Relaxed structures from a DFT study of interstitial H in amorphous In-Ga-Zn oxide (In:Ga:Zn = 3:2:1)

They can include metastable forms and reference structures, such as a clean host or a free molecule. Learned potentials proposed many of the starting structures, and made any amorphous part.

A periodic cell (Ga24In36O102Zn12), relaxed in r2SCAN:
174
Lattice="12.9878 0 0 0 12.9878 0 0 0 12.9878" pbc="T T T"
O 10.268 11.516 0.041
O 0.705 11.79 0.053
Ga 10.419 0.396 0.345
In 0.289 4.496 0.299
O 9.018 9.239 0.427
O 0.639 2.47 0.787
O 12.331 9.489 0.768
In 2.718 11.918 0.843
O 2.908 5.802 0.971
Ga 0.466 8.082 0.973
Ga 4.232 4.478 1.082
O 5.516 0.606 1.163
In 7.449 1.443 1.18
O 10.563 6.797 1.362
O 6.586 8.134 1.415
O 7.538 3.559 1.452
O 5.662 5.563 1.48
O 0.124 6.301 1.538
Ga 12.539 11.236 1.513
O 11.597 4.097 1.634
In 8.636 7.548 1.64
In 5.962 10.177 1.607
O 11.784 0.027 1.79
O 9.665 1.508 1.752
Zn 9.376 10.596 1.774
O 3.983 10.81 2.031
O 7.643 11.339 2.147
In 11.871 2.164 2.28
In 2.08 2.457 2.293
O 1.598 8.351 2.394
O 4.037 3.227 2.486
Ga 11.525 5.716 2.482
O 2.801 0.451 2.609
In 1.971 6.345 2.841
O 10.986 10.675 2.781
O 0.916 11.007 2.81
Ga 7.305 4.459 3.03
In 4.846 0.706 3.123
O 1.491 4.338 3.134
In 5.614 7.133 3.053
O 7.693 6.257 3.177
O 8.947 8.462 3.51
O 6.968 1.238 3.568
O 0.535 1.743 3.581
Zn 9.101 1.741 3.631
O 5.376 9.263 3.633
Zn 10.889 12.398 3.638
O 3.857 6.38 3.908
Ga 0.895 9.355 3.858
Ga 3.88 10.49 3.876
O 12.367 8.134 4.027
In 1.341 12.731 4.017
O 8.525 3.542 4.133
Zn 4.071 4.364 4.124
In 7.442 12.042 4.093
O 5.358 11.896 4.232
O 10.963 2.494 4.271
O 11.028 5.545 4.259
In 10.676 9.213 4.323
O 5.998 4.332 4.387
O 9.256 12.975 4.495
O 2.676 9.17 4.639
Ga 8.318 7.197 4.802
O 12.38 12.675 4.839
Ga 10.101 4.053 4.944
Zn 1.169 4.401 5.036
O 2.938 11.725 5.026
O 4.637 1.446 5.118
O 1.223 6.378 5.074
O 6.469 7.544 5.3
In 6.571 2.502 5.425
Zn 12.288 6.765 5.431
Ga 6.143 9.38 5.373
O 7.631 10.419 5.428
O 0.325 10.189 5.515
In 12.438 1.728 5.595
O 2.962 3.73 5.625
O 10.518 10.749 5.692
In 2.939 7.371 5.766
O 1.517 0.957 5.946
Ga 3.086 1.919 5.934
O 8.221 5.663 5.947
O 9.505 8.003 6.074
Zn 4.635 12.194 6.218
O 0.027 3.636 6.348
Ga 12.097 11.46 6.26
Zn 9.241 0.235 6.459
In 6.16 5.666 6.483
O 4.91 10.115 6.493
O 8.229 1.907 6.575
In 2.059 10.511 6.601
O 10.266 3.769 6.798
O 4.123 6.075 6.832
O 11.127 0.534 6.894
In 9.043 9.873 6.962
O 5.724 3.611 7.068
O 11.509 6.264 7.16
O 2.54 8.667 7.404
O 5.848 0.053 7.491
Ga 11.852 4.494 7.476
In 9.392 6.262 7.563
In 3.651 4.215 7.687
O 0.229 11.669 7.745
O 3.243 1.92 7.796
O 8.798 11.885 7.816
O 3.092 11.918 7.869
In 1.611 0.415 8.048
Ga 8.831 2.93 7.995
Zn 4.383 9.548 8.222
O 0.002 1.736 8.437
O 7.406 9.559 8.378
O 10.655 9.967 8.402
Ga 11.331 0.897 8.665
In 5.2 1.654 8.718
O 8.548 4.619 8.679
O 6.136 6.175 8.653
In 6.785 11.627 8.686
O 1.98 4.433 8.918
O 7.216 2.324 9.215
O 9.37 7.499 9.218
Zn 1.823 8.394 9.221
O 10.019 2.052 9.302
Ga 0.697 3.199 9.3
O 12.102 4.239 9.335
O 0.193 7.389 9.404
Ga 9.752 11.336 9.411
In 11.365 8.363 9.529
O 4.625 3.607 9.559
In 6.662 4.375 9.647
O 3.89 8.402 9.701
O 5.078 10.804 9.661
Ga 0.001 11.332 9.654
O 11.278 12.387 9.717
Ga 5.038 6.99 9.847
Ga 8.02 8.596 9.836
O 1.642 10.265 9.809
In 3.238 11.907 10.154
O 1.183 12.823 10.167
O 8.091 12.347 10.268
O 4.525 0.614 10.414
Zn 12.955 5.915 10.553
O 9.11 9.966 10.698
O 6.505 7.999 10.81
O 12.229 10.022 10.786
In 8.079 1.433 10.899
In 2.975 4.146 10.891
O 1.19 2.747 10.989
In 10.911 3.162 11.005
O 3.904 6.057 10.992
In 4.853 9.586 11.433
O 11.008 7.589 11.545
O 8.976 3.274 11.644
O 6.464 5.028 11.621
O 1.407 5.437 11.777
Zn 1.252 10.024 11.786
O 11.583 4.957 11.911
O 3.208 10.822 12.009
In 0.765 0.954 12.087
O 11.531 1.42 12.125
O 6.635 2.256 12.233
In 8.179 11.274 12.192
In 10.808 9.546 12.306
In 4.665 1.473 12.359
Ga 2.871 6.892 12.391
O 1.487 8.156 12.421
O 3.84 3.405 12.647
Ga 10.335 6.223 12.559
O 6.268 10.643 12.586
O 8.558 0.362 12.692
O 2.764 0.682 12.744
Ga 7.703 4.151 12.675
In 6.176 6.818 12.712
O 4.406 7.99 12.728
O 8.503 5.996 12.933

A periodic cell (Ga24HIn36O102Zn12, charge +1), relaxed in r2SCAN:
175
Lattice="12.9878 0 0 0 12.9878 0 0 0 12.9878" pbc="T T T"
O 10.209 11.435 0.074
O 0.744 11.705 0.133
Ga 10.437 0.28 0.396
O 9.062 9.12 0.415
O 12.34 9.447 0.796
In 2.773 11.963 0.818
O 0.664 2.384 0.86
O 3.082 5.862 1.046
O 5.508 0.595 1.106
Ga 4.289 4.444 1.096
Ga 0.427 8.017 1.054
In 7.467 1.343 1.191
O 10.58 6.755 1.404
O 6.596 8.118 1.442
O 7.537 3.477 1.495
O 11.573 3.985 1.522
O 5.768 5.492 1.453
O 0.168 6.2 1.524
In 5.958 10.162 1.598
Ga 12.562 11.166 1.597
O 9.616 1.415 1.748
In 8.638 7.492 1.696
Zn 9.354 10.507 1.771
O 11.765 12.898 1.927
O 3.977 10.79 1.999
O 7.647 11.331 2.112
In 11.892 2.057 2.224
In 2.107 2.433 2.304
O 4.127 3.121 2.448
Ga 11.588 5.59 2.401
O 1.623 8.319 2.403
O 2.808 0.423 2.604
In 1.989 6.308 2.824
O 10.952 10.593 2.798
O 0.893 10.961 2.924
Ga 7.252 4.431 3.044
In 5.593 7.127 3.04
In 4.851 0.756 3.089
O 7.66 6.225 3.234
O 1.791 4.289 3.26
O 6.961 1.224 3.548
O 8.888 8.441 3.543
O 0.536 1.71 3.597
Zn 9.096 1.718 3.629
O 5.378 9.275 3.616
Zn 10.895 12.289 3.737
Ga 3.883 10.511 3.843
O 3.882 6.373 3.938
Ga 0.935 9.312 3.904
O 12.387 8.139 3.989
In 1.333 12.729 4.041
O 8.502 3.535 4.136
Zn 3.992 4.323 4.082
In 7.443 12.04 4.06
O 10.955 2.451 4.214
O 11.098 5.474 4.188
O 5.357 11.912 4.176
In 10.654 9.136 4.305
O 5.941 4.306 4.406
O 9.254 12.954 4.513
O 2.727 9.173 4.637
Ga 8.238 7.186 4.844
Ga 10.124 4.016 4.86
O 2.958 11.745 5.023
O 12.39 12.6 4.96
O 4.634 1.417 5.136
Zn 1.234 4.404 5.092
O 1.251 6.377 5.06
Zn 12.321 6.764 5.349
O 6.404 7.561 5.321
In 6.533 2.508 5.439
Ga 6.125 9.406 5.352
O 7.629 10.423 5.398
In 12.416 1.691 5.574
O 0.4 10.043 5.638
O 3.006 3.715 5.703
O 10.557 10.699 5.67
In 2.963 7.37 5.764
O 1.506 0.965 5.98
Ga 3.086 1.898 5.965
O 8.123 5.685 6.059
O 9.466 7.992 6.075
Zn 4.682 12.26 6.152
O 12.983 3.615 6.261
Ga 12.165 11.282 6.297
Zn 9.268 0.238 6.455
In 6.065 5.679 6.483
O 4.957 10.196 6.509
O 8.188 1.896 6.551
In 2.159 10.548 6.615
O 10.174 3.894 6.744
O 4.062 6.07 6.932
In 9.032 9.891 6.919
O 11.039 0.824 6.965
O 11.532 6.332 7.069
O 5.762 3.623 7.153
Ga 11.855 4.548 7.309
O 2.652 8.699 7.397
O 5.871 0.07 7.477
In 9.432 6.303 7.526
In 3.599 4.181 7.749
O 3.257 1.91 7.822
O 0.191 11.71 7.792
O 8.799 11.88 7.786
Ga 8.815 2.9 7.928
O 3.065 11.983 7.909
In 1.566 0.472 8.091
Zn 4.458 9.535 8.214
O 7.438 9.523 8.368
O 10.655 9.979 8.353
O 0.005 1.797 8.59
In 6.784 11.601 8.637
In 5.194 1.631 8.722
O 6.182 6.164 8.671
Ga 11.326 0.989 8.75
O 8.765 4.57 8.922
O 1.949 4.362 9.013
O 11.986 4.316 9.123
O 7.234 2.347 9.234
Zn 1.891 8.481 9.178
O 9.909 2.087 9.349
O 9.442 7.439 9.273
O 0.263 7.506 9.417
Ga 9.76 11.338 9.386
Ga 0.525 3.326 9.47
In 11.405 8.402 9.46
O 4.58 3.577 9.607
In 6.574 4.339 9.604
O 5.095 10.814 9.643
O 3.943 8.407 9.705
Ga 0 11.371 9.687
O 11.246 12.422 9.722
Ga 8.062 8.574 9.828
Ga 5.069 6.984 9.866
O 1.65 10.303 9.865
In 3.238 11.922 10.157
O 8.098 12.291 10.23
O 1.17 12.851 10.217
In 10.312 4.015 10.299
O 4.587 0.589 10.428
O 9.157 9.928 10.685
O 6.548 7.988 10.805
O 12.207 10.044 10.775
In 8.135 1.352 10.856
In 2.923 4.208 10.933
O 3.922 6.074 11.024
O 0.936 2.915 11.206
Zn 0.221 6.822 11.182
In 4.878 9.6 11.411
O 6.522 5.04 11.566
O 11.252 7.551 11.598
Zn 1.28 10.068 11.849
O 9.112 3.236 11.923
O 11.318 4.912 11.859
O 1.404 5.495 11.904
O 3.244 10.827 12.01
In 0.67 0.907 12.137
O 6.7 2.292 12.192
In 8.19 11.232 12.167
In 4.667 1.493 12.333
In 10.839 9.532 12.312
O 11.574 1.286 12.366
O 1.434 8.103 12.418
Ga 2.953 6.905 12.479
O 8.556 0.326 12.644
H 9.782 3.003 12.596
O 3.866 3.425 12.625
Ga 10.312 6.275 12.609
O 6.297 10.608 12.579
O 2.741 0.699 12.676
Ga 7.511 4.069 12.745
In 6.26 6.845 12.706
O 4.462 8.02 12.737
In 0.081 4.188 12.923
O 8.469 6.035 12.952

A periodic cell (Ga24HIn36O102Zn12, charge +1), relaxed in HSE06:
175
Lattice="12.9878 0 0 0 12.9878 0 0 0 12.9878" pbc="T T T"
O 10.147 11.433 0.072
O 0.778 11.698 0.171
Ga 10.415 0.27 0.406
O 9.11 9.054 0.449
O 12.346 9.459 0.802
In 2.805 11.974 0.814
O 0.711 2.378 0.853
O 3.059 5.878 1.034
O 5.525 0.639 1.106
Ga 4.272 4.466 1.067
Ga 0.434 8.031 1.078
In 7.469 1.389 1.16
O 5.741 5.527 1.39
O 10.55 6.671 1.414
O 6.611 8.113 1.444
O 7.528 3.508 1.489
O 11.62 3.947 1.495
O 0.164 6.232 1.551
In 5.976 10.142 1.593
Ga 12.578 11.164 1.622
O 9.574 1.384 1.743
In 8.641 7.455 1.718
Zn 9.35 10.479 1.76
O 11.745 12.877 1.937
O 4.004 10.795 1.983
O 7.645 11.293 2.124
In 11.935 2.021 2.188
In 2.121 2.438 2.317
O 4.112 3.159 2.423
Ga 11.614 5.545 2.381
O 1.617 8.315 2.437
O 2.837 0.43 2.61
In 1.984 6.297 2.821
O 10.936 10.582 2.812
In 5.59 7.112 3.013
O 0.887 10.959 2.958
In 4.874 0.74 3.086
Ga 7.288 4.408 3.076
O 7.619 6.217 3.247
O 1.774 4.288 3.259
O 6.958 1.225 3.572
O 0.556 1.677 3.58
Zn 9.101 1.702 3.624
O 8.91 8.384 3.56
O 5.383 9.261 3.607
Ga 3.902 10.504 3.82
Zn 10.907 12.271 3.762
O 3.889 6.366 3.915
Ga 0.944 9.315 3.936
In 7.462 12.033 4.043
In 1.355 12.723 4.046
O 8.563 3.54 4.117
Zn 4.009 4.321 4.08
O 12.39 8.179 4.06
O 10.989 2.413 4.172
O 11.163 5.429 4.17
O 5.387 11.903 4.157
In 10.641 9.138 4.314
O 5.961 4.258 4.4
O 9.254 12.94 4.521
O 2.752 9.169 4.643
Ga 10.187 3.981 4.831
Ga 8.211 7.188 4.868
O 2.992 11.745 4.995
O 12.409 12.59 4.973
O 4.628 1.389 5.139
Zn 1.247 4.399 5.1
O 1.268 6.372 5.064
Zn 12.334 6.744 5.347
O 6.389 7.568 5.343
Ga 6.124 9.409 5.343
O 7.63 10.422 5.392
In 6.504 2.486 5.457
In 12.426 1.674 5.556
O 3.012 3.69 5.697
O 0.471 10.07 5.68
O 10.595 10.671 5.697
In 2.973 7.355 5.755
O 1.511 0.951 5.977
Ga 3.087 1.881 5.976
O 8.104 5.705 6.091
O 9.435 8.006 6.098
Zn 4.737 12.274 6.11
O 12.965 3.602 6.237
Ga 12.203 11.271 6.309
Zn 9.263 0.256 6.459
In 6.062 5.68 6.51
O 4.95 10.203 6.496
O 8.157 1.902 6.558
In 2.266 10.521 6.574
O 10.175 3.865 6.711
O 4.055 6.038 6.896
In 9.029 9.909 6.923
O 11.024 0.876 6.951
O 5.738 3.627 7.141
O 11.509 6.299 7.053
Ga 11.836 4.521 7.297
O 2.684 8.679 7.393
O 5.851 0.074 7.503
In 9.432 6.335 7.528
In 3.597 4.168 7.742
O 3.25 1.889 7.826
O 0.121 11.756 7.838
O 8.794 11.886 7.786
Ga 8.825 2.921 7.9
O 3.024 11.957 7.93
In 1.545 0.443 8.083
Zn 4.493 9.542 8.225
O 7.431 9.55 8.374
O 10.618 9.975 8.38
O 0.009 1.777 8.592
In 6.785 11.619 8.643
Ga 11.317 0.993 8.734
In 5.171 1.631 8.742
O 6.138 6.152 8.683
O 8.768 4.583 8.894
O 1.95 4.337 9.007
O 11.98 4.288 9.106
O 7.209 2.369 9.234
Zn 1.875 8.513 9.157
O 9.9 2.106 9.331
O 9.434 7.457 9.279
O 0.239 7.544 9.431
Ga 9.75 11.349 9.388
Ga 0.522 3.308 9.459
In 11.387 8.428 9.495
O 4.563 3.583 9.598
In 6.553 4.34 9.605
O 5.098 10.837 9.649
O 3.959 8.427 9.713
Ga 12.965 11.388 9.712
O 11.209 12.452 9.739
Ga 8.061 8.6 9.829
Ga 5.062 6.994 9.892
O 1.621 10.309 9.898
In 3.226 11.925 10.158
O 8.072 12.329 10.216
O 1.165 12.849 10.239
In 10.295 4.032 10.269
O 4.568 0.599 10.44
O 9.125 9.958 10.7
In 8.115 1.387 10.84
O 6.552 7.994 10.799
O 12.159 10.07 10.788
In 2.905 4.232 10.924
O 3.883 6.095 11.023
O 0.913 2.895 11.194
Zn 0.219 6.832 11.187
In 4.889 9.62 11.404
O 6.518 5.065 11.545
O 11.242 7.557 11.616
O 11.286 4.902 11.841
O 9.091 3.26 11.895
O 1.361 5.471 11.897
Zn 1.301 10.078 11.872
O 3.265 10.842 12.005
In 0.693 0.9 12.147
In 8.169 11.29 12.136
O 6.691 2.32 12.189
In 4.663 1.517 12.332
In 10.829 9.536 12.334
O 11.609 1.271 12.445
O 1.44 8.104 12.441
Ga 2.966 6.935 12.489
O 8.553 0.363 12.61
H 9.761 3.028 12.561
O 3.858 3.442 12.596
Ga 10.302 6.272 12.607
O 6.321 10.592 12.582
O 2.758 0.696 12.68
Ga 7.505 4.114 12.743
In 6.275 6.868 12.698
O 4.482 8.036 12.716
In 0.061 4.135 12.869
O 8.454 6.032 12.941

A periodic cell (Ga24HIn36O102Zn12, charge +1), relaxed in r2SCAN:
175
Lattice="12.9878 0 0 0 12.9878 0 0 0 12.9878" pbc="T T T"
O 10.225 11.439 0.131
O 0.598 11.879 0.259
Ga 10.423 0.311 0.403
O 9.07 9.118 0.44
O 12.359 9.492 0.83
In 2.788 11.893 0.78
O 0.697 2.366 0.851
O 3.1 5.794 1.048
O 5.514 0.542 1.114
Ga 4.327 4.385 1.103
Ga 0.43 8.041 1.061
In 7.46 1.384 1.155
O 10.605 6.768 1.405
O 6.599 8.098 1.44
O 7.557 3.501 1.463
O 11.627 3.996 1.549
O 5.76 5.475 1.536
O 0.181 6.213 1.517
In 5.961 10.142 1.608
In 8.652 7.484 1.707
O 9.602 1.404 1.775
Zn 9.333 10.492 1.803
Ga 12.433 11.143 1.772
O 3.956 10.727 1.98
O 11.719 12.901 2.009
O 7.633 11.308 2.133
In 11.877 2.055 2.224
In 2.114 2.422 2.32
Ga 11.607 5.605 2.415
O 1.631 8.312 2.406
O 4.143 3.075 2.474
O 2.794 0.381 2.551
In 2.003 6.295 2.807
O 10.905 10.589 2.88
O 0.894 10.944 2.928
Ga 7.244 4.439 3.014
In 4.841 0.749 3.078
In 5.616 7.116 3.074
O 7.686 6.226 3.239
O 1.796 4.281 3.257
O 6.945 1.225 3.558
O 0.543 1.708 3.59
Zn 9.075 1.717 3.633
O 8.907 8.431 3.562
O 5.392 9.264 3.622
Ga 3.883 10.496 3.844
Zn 10.843 12.327 3.788
O 3.885 6.358 3.932
Ga 0.949 9.294 3.924
O 12.387 8.138 4.004
In 1.349 12.725 4.036
O 8.501 3.542 4.118
Zn 4.01 4.31 4.088
In 7.421 12.037 4.075
O 10.956 2.444 4.215
O 11.104 5.477 4.195
O 5.338 11.893 4.163
O 5.953 4.311 4.401
In 10.652 9.115 4.384
O 2.74 9.154 4.624
O 9.214 12.962 4.553
Ga 10.119 4.013 4.851
Ga 8.25 7.181 4.86
O 12.405 12.595 4.932
O 2.948 11.721 5.023
O 4.622 1.389 5.13
Zn 1.237 4.397 5.093
O 1.259 6.368 5.052
O 6.411 7.548 5.329
In 6.54 2.492 5.413
Zn 12.334 6.746 5.359
Ga 6.141 9.399 5.361
O 7.643 10.418 5.419
In 12.427 1.691 5.564
O 3.012 3.724 5.702
In 3.006 7.332 5.721
O 0.408 10.038 5.656
O 10.566 10.695 5.727
O 1.516 0.972 5.969
Ga 3.095 1.909 5.965
O 8.147 5.68 6.06
O 9.464 8 6.114
Zn 4.667 12.255 6.165
O 0.013 3.608 6.281
Ga 12.183 11.314 6.286
Zn 9.26 0.254 6.492
O 8.2 1.911 6.545
In 6.099 5.635 6.503
O 4.969 10.186 6.516
In 2.164 10.533 6.645
O 10.194 3.872 6.725
O 11.083 0.752 6.944
O 4.103 6.067 6.941
In 9.04 9.896 6.971
O 5.736 3.572 7.11
O 11.538 6.326 7.087
Ga 11.848 4.535 7.316
O 2.695 8.65 7.334
O 5.891 0.056 7.475
In 9.432 6.279 7.56
O 3.271 1.916 7.824
In 3.635 4.177 7.752
O 0.212 11.748 7.767
O 8.813 11.879 7.814
Ga 8.823 2.908 7.935
O 3.101 12.003 7.872
In 1.596 0.481 8.077
Zn 4.487 9.497 8.209
O 7.45 9.544 8.423
O 10.694 9.989 8.44
O 0.033 1.78 8.603
Ga 11.35 0.967 8.729
In 5.236 1.649 8.699
O 6.22 6.102 8.701
In 6.787 11.621 8.679
O 8.805 4.581 8.899
O 1.978 4.369 9.009
Zn 1.907 8.317 9.036
O 11.993 4.309 9.136
O 7.253 2.349 9.212
O 9.95 2.065 9.291
O 9.436 7.453 9.291
Ga 0.548 3.334 9.442
Ga 9.752 11.371 9.426
O 0.255 7.486 9.483
In 11.397 8.38 9.499
O 4.632 3.575 9.611
O 1.686 10.23 9.592
Ga 0.021 11.362 9.638
In 6.66 4.322 9.719
O 3.95 8.351 9.675
O 5.087 10.783 9.661
O 11.28 12.407 9.726
Ga 5.089 6.935 9.865
Ga 8.07 8.582 9.876
In 3.254 11.912 10.121
O 1.202 12.791 10.22
O 8.116 12.317 10.255
O 4.587 0.573 10.386
In 10.351 3.953 10.366
O 9.182 9.944 10.734
O 6.545 7.973 10.827
In 8.185 1.428 10.891
In 2.971 4.145 10.926
O 12.414 10.117 10.932
O 3.93 6.033 11.011
O 0.976 2.912 11.174
Zn 0.125 6.611 11.165
Zn 1.442 9.625 11.428
In 4.874 9.551 11.408
O 11.234 7.609 11.598
O 8.976 3.29 11.684
O 6.46 5.019 11.671
O 11.472 5.026 11.816
O 1.456 5.431 11.903
O 3.101 10.706 11.942
In 0.699 0.982 12.091
O 6.664 2.227 12.203
In 8.176 11.257 12.197
In 4.69 1.436 12.319
In 10.851 9.564 12.341
O 11.617 1.237 12.369
O 1.411 7.981 12.418
Ga 2.94 6.806 12.471
H 0.308 11.325 12.501
O 2.756 0.581 12.596
Ga 10.349 6.281 12.611
O 6.267 10.602 12.579
O 8.575 0.319 12.66
O 3.837 3.35 12.66
Ga 7.689 4.119 12.716
In 6.218 6.816 12.745
O 4.42 7.983 12.733
O 8.517 6.022 12.937
In 0.123 4.191 12.978

A periodic cell (Ga24HIn36O102Zn12, charge +1), relaxed in HSE06:
175
Lattice="12.9878 0 0 0 12.9878 0 0 0 12.9878" pbc="T T T"
O 10.148 11.426 0.134
O 0.632 11.895 0.337
Ga 10.362 0.275 0.454
O 9.126 9.04 0.478
O 0.827 2.425 0.833
O 12.371 9.509 0.842
In 2.823 11.906 0.773
O 3.07 5.795 1.031
O 5.532 0.589 1.111
In 7.449 1.427 1.062
Ga 4.315 4.4 1.074
Ga 0.441 8.052 1.08
O 7.532 3.534 1.435
O 10.597 6.696 1.429
O 6.616 8.088 1.433
O 11.679 3.95 1.502
O 5.723 5.521 1.473
O 0.187 6.225 1.513
In 5.977 10.113 1.593
In 8.659 7.438 1.727
O 9.459 1.31 1.773
Zn 9.318 10.45 1.801
Ga 12.426 11.126 1.833
O 3.979 10.721 1.951
In 11.966 1.987 2.09
O 7.623 11.263 2.145
O 11.658 12.853 2.069
In 2.154 2.423 2.355
Ga 11.644 5.542 2.387
O 1.615 8.292 2.449
O 4.148 3.11 2.456
O 2.833 0.376 2.559
In 2.005 6.275 2.802
O 10.878 10.552 2.903
Ga 7.288 4.402 3.043
In 5.618 7.098 3.049
O 0.875 10.924 2.989
In 4.872 0.735 3.075
O 7.647 6.209 3.246
O 1.788 4.277 3.267
O 0.562 1.65 3.538
O 6.923 1.22 3.637
Zn 9.075 1.691 3.625
O 8.917 8.368 3.581
O 5.393 9.245 3.605
Ga 3.903 10.488 3.807
O 3.895 6.35 3.913
Zn 10.846 12.282 3.852
Ga 0.956 9.283 3.973
In 1.368 12.712 4.039
O 10.999 2.393 4.118
O 8.577 3.545 4.078
Zn 4.037 4.309 4.092
O 12.391 8.172 4.087
O 5.362 11.874 4.137
In 7.436 12.031 4.057
O 11.19 5.42 4.17
O 5.983 4.259 4.397
In 10.629 9.095 4.402
O 2.768 9.15 4.633
O 9.207 12.941 4.571
Ga 10.204 3.957 4.795
Ga 8.213 7.177 4.885
O 2.984 11.721 4.982
O 12.429 12.566 4.967
O 4.593 1.349 5.136
Zn 1.249 4.395 5.105
O 1.282 6.365 5.06
O 6.388 7.552 5.342
Ga 6.132 9.4 5.346
In 6.5 2.452 5.436
Zn 12.352 6.718 5.359
O 7.636 10.414 5.413
In 12.423 1.671 5.51
O 3.017 3.704 5.696
In 3.026 7.308 5.71
O 0.493 10.042 5.735
O 10.613 10.656 5.755
O 1.509 0.966 5.953
Ga 3.083 1.897 5.976
O 8.121 5.703 6.097
O 9.431 8.016 6.135
Zn 4.716 12.284 6.105
O 12.976 3.584 6.244
Ga 12.231 11.277 6.315
Zn 9.246 0.284 6.497
In 6.096 5.62 6.533
O 4.954 10.191 6.504
O 8.166 1.925 6.553
In 2.312 10.49 6.579
O 10.192 3.84 6.671
O 11.05 0.85 6.921
O 4.102 6.031 6.913
In 9.035 9.918 6.971
O 5.695 3.562 7.095
O 11.514 6.286 7.063
Ga 11.823 4.498 7.292
O 2.744 8.617 7.331
O 5.865 0.061 7.488
In 9.437 6.315 7.561
In 3.627 4.161 7.745
O 3.25 1.9 7.827
O 0.093 11.835 7.841
O 8.802 11.887 7.801
Ga 8.84 2.939 7.9
O 3.043 11.986 7.878
In 1.558 0.459 8.055
Zn 4.529 9.489 8.223
O 7.442 9.566 8.427
O 10.657 10.01 8.471
O 0.037 1.768 8.62
Ga 11.341 0.978 8.701
In 5.21 1.651 8.708
O 6.187 6.082 8.716
In 6.773 11.631 8.666
O 8.82 4.603 8.866
O 1.982 4.346 9.013
Zn 1.866 8.371 8.996
O 11.984 4.287 9.109
O 7.23 2.383 9.19
O 9.942 2.093 9.281
O 9.433 7.481 9.295
Ga 0.54 3.328 9.438
Ga 9.726 11.4 9.426
O 0.219 7.535 9.476
In 11.372 8.43 9.538
O 4.618 3.58 9.603
O 1.647 10.25 9.616
In 6.638 4.318 9.736
O 3.962 8.364 9.689
O 5.079 10.802 9.659
Ga 12.971 11.404 9.682
O 11.22 12.466 9.772
Ga 5.092 6.949 9.884
Ga 8.068 8.608 9.881
In 3.226 11.912 10.106
O 8.076 12.338 10.217
In 10.331 3.998 10.334
O 1.177 12.8 10.273
O 4.539 0.578 10.372
In 8.178 1.466 10.838
O 6.545 7.983 10.825
O 9.153 9.971 10.751
In 2.975 4.175 10.915
O 3.943 6.045 11.034
O 12.374 10.147 10.956
Zn 0.124 6.635 11.145
O 0.925 2.917 11.178
Zn 1.428 9.648 11.446
In 4.868 9.573 11.4
O 11.239 7.632 11.615
O 8.964 3.324 11.654
O 6.494 5.048 11.663
O 11.466 5.04 11.79
O 1.452 5.448 11.87
O 3.105 10.727 11.933
In 0.741 1.005 12.129
O 6.646 2.199 12.143
In 8.146 11.313 12.149
In 4.685 1.45 12.295
O 1.412 7.999 12.434
In 10.842 9.574 12.373
Ga 2.937 6.827 12.473
O 8.6 0.351 12.569
O 2.781 0.585 12.607
O 3.853 3.367 12.621
Ga 10.376 6.297 12.619
O 6.284 10.592 12.573
H 0.334 11.354 12.581
O 11.693 1.278 12.691
Ga 7.754 4.215 12.722
In 6.189 6.836 12.739
O 4.415 8.012 12.722
In 0.141 4.189 12.931
O 8.545 6.031 12.93
